Relaxed structures from a DFT study of the aqueous cleavage of the Si-N bond of Si(NH2)3-NHSiH3 (a cluster model of silicon nitride) by water (helped by H2PO4⁻); 3 further explicit waters

They can include metastable forms and fragments. Learned potentials proposed many of the starting structures.

The reactants' complex (20 H, 4 N, 8 O, 1 P and 2 Si atoms, charge -1, singlet), relaxed in B3LYP-D4 in a continuum of water:
35
pbc="F F F"
N 0.447 0.085 2.07
Si 1.898 -0.371 1.04
N 2.674 1.16 0.914
N 2.802 -1.576 1.811
N 1.271 -0.887 -0.444
Si 1.083 -2.439 -1.178
O -1.268 -2.202 1.888
O 0.109 1.369 -1.779
P -0.417 2.367 -0.744
O 0.886 3.12 -0.118
O -1.272 3.474 -1.331
O -1.098 1.64 0.432
O -2.491 -0.582 0.044
O -3.191 2.286 -2.932
O -1.839 -0.249 -2.701
H -0.144 -0.754 2.246
H -0.166 0.762 1.533
H 3.48 1.201 0.287
H 2.929 1.62 1.791
H 2.494 -2.545 1.858
H 3.406 -1.342 2.596
H 0.826 -0.109 -0.975
H -0.34 -2.856 -1.253
H 1.825 -3.44 -0.374
H 1.617 -2.434 -2.565
H -1.893 -2.417 2.595
H -1.794 -1.684 1.227
H 1.544 2.464 0.239
H 0.684 0.505 2.975
H -3.419 -0.384 0.24
H -2 0.284 0.181
H -2.535 2.77 -2.372
H -2.841 1.37 -2.937
H -2.192 -0.534 -1.832
H -1.073 0.325 -2.431

The products' complex (20 H, 4 N, 8 O, 1 P and 2 Si atoms, charge -1, singlet), relaxed in B3LYP-D4 in a continuum of water:
35
pbc="F F F"
N 1.303 2.912 -0.123
Si 0.677 1.512 0.584
N 1.136 1.262 2.212
N 1.319 -0.008 -0.211
N -1.961 1.014 -2.497
Si -0.75 0.954 -3.745
O 0.767 -2.718 2.003
O -2.679 -3.096 0.384
P -1.983 -1.841 -0.083
O -2.218 -0.628 0.846
O -2.665 -1.472 -1.509
O -0.476 -2.031 -0.337
O -0.92 1.509 0.317
O -0.801 -0.712 3.191
O 3.08 -1.341 1.631
H 2.246 3.238 0.075
H -2.854 1.436 -2.761
H 2.004 0.76 2.405
H 1.038 2.043 2.862
H 0.579 -0.776 -0.282
H 1.651 0.168 -1.166
H -1.657 1.423 -1.605
H -1.287 0.164 -4.878
H 0.442 0.283 -3.172
H -0.33 2.285 -4.264
H 0.345 -2.57 1.117
H 0.256 -2.1 2.576
H 0.947 3.281 -1.003
H 2.111 -0.431 0.318
H 3.762 -1.938 1.287
H -1.457 0.659 0.531
H -0.144 -0.014 2.965
H -1.393 -0.723 2.396
H 2.294 -1.922 1.817
H -2.384 -0.581 -1.88

An intermediate (20 H, 4 N, 8 O, 1 P and 2 Si atoms, charge -1, singlet), relaxed in B3LYP-D4 in a continuum of water:
35
pbc="F F F"
N 1.673 0.917 0.173
Si 0.116 1.019 -1.03
N -1.546 0.987 -2.132
N 0.175 -0.727 -1.171
N 0.933 2.086 -2.119
Si 0.544 2.733 -3.674
O 2.618 -2.188 2.667
O 0.613 -0.463 2.431
P -0.804 -1.039 2.309
O -1.239 -1.867 3.504
O -1.807 0.063 1.924
O -0.776 -2.088 1.064
O 0.716 -3.643 4.229
O -3.351 -0.379 -0.253
O -0.758 1.752 0.176
H 1.385 0.389 1.026
H 2.506 0.463 -0.214
H -1.958 1.917 -2.256
H -1.493 0.551 -3.058
H 1.097 -1.159 -1.112
H -0.325 -1.162 -1.946
H -2.812 -0.273 0.577
H -0.646 3.625 -3.634
H 0.236 1.666 -4.665
H 1.714 3.511 -4.146
H -0.028 -3.026 4.004
H 3.287 -1.755 3.218
H 1.963 1.846 0.492
H -0.479 -1.623 0.227
H 1.473 -3.253 3.744
H 1.87 2.358 -1.82
H -3.383 -1.335 -0.403
H -2.245 0.45 -1.584
H -1.151 1.157 0.879
H 1.883 -1.513 2.573

An intermediate (20 H, 4 N, 8 O, 1 P and 2 Si atoms, charge -1, singlet), relaxed in B3LYP-D4 in a continuum of water:
35
pbc="F F F"
N 1.263 -1.259 -0.452
Si 1.732 0.094 0.574
N 1.32 0.081 2.243
N 3.434 -0.847 1.027
N 2.617 1.415 -0.129
Si 2.103 3.045 -0.368
O -5.389 -3.002 -0.695
O -3.44 -2.144 0.934
P -2.233 -1.446 0.34
O -1.941 -0.094 1.048
O -2.287 -1.261 -1.174
O -0.971 -2.409 0.676
O 0.134 0.968 0.208
O -3.056 2.081 -0.24
O -1.011 0.832 -2.146
H 0.779 -1.005 -1.314
H -0.109 -2.049 0.293
H 1.825 -0.448 2.945
H 0.407 0.369 2.579
H 3.274 -1.772 1.441
H 4.035 -0.999 0.21
H 3.612 1.274 -0.295
H 1.104 3.199 -1.458
H 3.306 3.833 -0.743
H 1.512 3.654 0.853
H -5.187 -2.643 -1.572
H -4.648 -2.672 -0.115
H 1.973 -1.951 -0.69
H 3.993 -0.318 1.704
H -0.138 1.02 -0.757
H -0.74 0.529 0.643
H -2.532 2.046 -1.056
H -2.732 1.296 0.264
H -0.507 0.58 -2.933
H -1.501 0.003 -1.847

An intermediate (20 H, 4 N, 8 O, 1 P and 2 Si atoms, charge -1, singlet), relaxed in B3LYP-D4 in a continuum of water:
35
pbc="F F F"
N -0.251 1.329 0.897
Si 1.205 0.325 1.039
N 2.19 2.103 1.558
N 2.27 0.317 -0.381
N 1.708 -0.317 2.573
Si 1.441 -1.924 3.142
O 0.389 -1.135 0.602
O -0.431 -0.935 -2.01
P -0.448 0.462 -2.602
O -1.182 1.459 -1.596
O 1.058 0.988 -2.689
O -1.101 0.621 -3.946
O -2.298 -1.507 1.254
O -3.764 -0.059 -3.676
O -2.973 -1.772 -1.518
H -1.081 0.858 1.261
H -0.24 2.272 1.284
H 1.815 2.521 2.415
H 3.193 1.965 1.717
H 3.132 0.86 -0.339
H 2.522 -0.631 -0.667
H 2.226 0.277 3.216
H 2.053 -2.975 2.288
H 0.008 -2.274 3.32
H 2.086 -2.011 4.482
H -0.799 1.436 -0.637
H 0.114 -1.15 -0.345
H -2.825 0.225 -3.819
H 1.561 0.785 -1.814
H -2.659 -1.54 0.344
H -3.439 -1.198 -2.162
H 2.108 2.818 0.828
H -4.236 0.755 -3.447
H -1.328 -1.399 1.117
H -2.023 -1.548 -1.691

An intermediate (20 H, 4 N, 8 O, 1 P and 2 Si atoms, charge -1, singlet), relaxed in B3LYP-D4 in a continuum of water:
35
pbc="F F F"
N 0.156 1.684 0.296
Si -0.923 0.32 1.202
N -1.929 -1.095 2.127
N -1.197 1.374 2.507
N 0.576 -0.754 1.251
Si 1.725 -0.573 2.619
O -1.834 0.054 -0.128
O -0.59 0.003 -2.349
P 0.712 -0.868 -2.282
O 1.483 -0.75 -3.606
O 1.587 -0.307 -1.111
O 0.324 -2.332 -1.983
O 2.013 1.83 -4.183
O -0.662 -3.124 0.306
O -0.395 2.589 -2.841
H 0.74 1.225 -0.431
H 0.792 2.208 0.904
H -2.929 -0.873 2.156
H -1.641 -1.285 3.092
H -1.782 1.147 3.306
H -0.892 2.343 2.524
H 0.268 -1.746 1.158
H 2.194 0.827 2.608
H 2.837 -1.516 2.381
H 1.01 -0.895 3.87
H -0.433 2.374 -0.18
H -1.367 0.068 -1.047
H -0.29 -2.839 -0.595
H 1.093 -0.604 0.281
H 1.861 0.862 -3.993
H -0.487 1.602 -2.662
H -1.834 -1.976 1.601
H -0.32 -4.016 0.462
H 1.227 2.25 -3.777
H -1.091 2.794 -3.482

An intermediate (20 H, 4 N, 8 O, 1 P and 2 Si atoms, charge -1, singlet), relaxed in B3LYP-D4 in a continuum of water:
35
pbc="F F F"
N 0.254 1.376 0.957
Si 0.843 -0.268 1.155
N -0.399 -0.506 2.667
N 2.183 -0.683 2.135
N 2.012 -0.003 -0.45
Si 2.693 -1.477 -1.215
O 0.052 -1.493 0.363
O -1.312 -0.916 -1.808
P -1.243 0.578 -2.185
O -1.75 1.412 -0.872
O 0.219 0.996 -2.398
O -2.186 0.958 -3.301
O -3.303 -2.131 -0.535
O -3.031 -0.043 1.295
O 1.133 3.401 -1.644
H -0.142 1.826 1.782
H 0.88 2.044 0.507
H -1.365 -0.355 2.324
H -0.366 -1.463 3.028
H 3.151 -0.604 1.841
H 2.109 -0.849 3.134
H 2.747 0.686 -0.254
H 1.666 -2.043 -2.109
H 3.098 -2.442 -0.175
H 3.879 -1.064 -2.002
H -1.019 1.437 -0.172
H -0.442 -1.287 -0.486
H -3.214 -0.864 0.783
H 1.393 0.442 -1.174
H -2.609 -1.664 -1.085
H 0.403 3.854 -1.199
H -0.249 0.119 3.466
H -2.71 0.561 0.597
H -4.123 -2.061 -1.046
H 0.747 2.526 -1.926
